Relaxed crystal structures

Na2SnO3 (C2/c), relaxed in r2SCAN+rVV10:
{"group": "C2/c", "cell": {"a": 5.512, "b": 9.556, "c": 10.966, "beta": 99.8}, "sites": [["Na", "8f", 0.2362, 0.0786, 0.9999], ["Na", "4d", 0.25, 0.25, 0.5], ["Na", "4e", 0, 0.0852, 0.25], ["Sn", "4e", 0, 0.4182, 0.25], ["Sn", "4e", 0, 0.7508, 0.25], ["O", "8f", 0.1481, 0.2689, 0.1437], ["O", "8f", 0.0963, 0.5845, 0.1432], ["O", "8f", 0.1466, 0.9013, 0.1427]]}
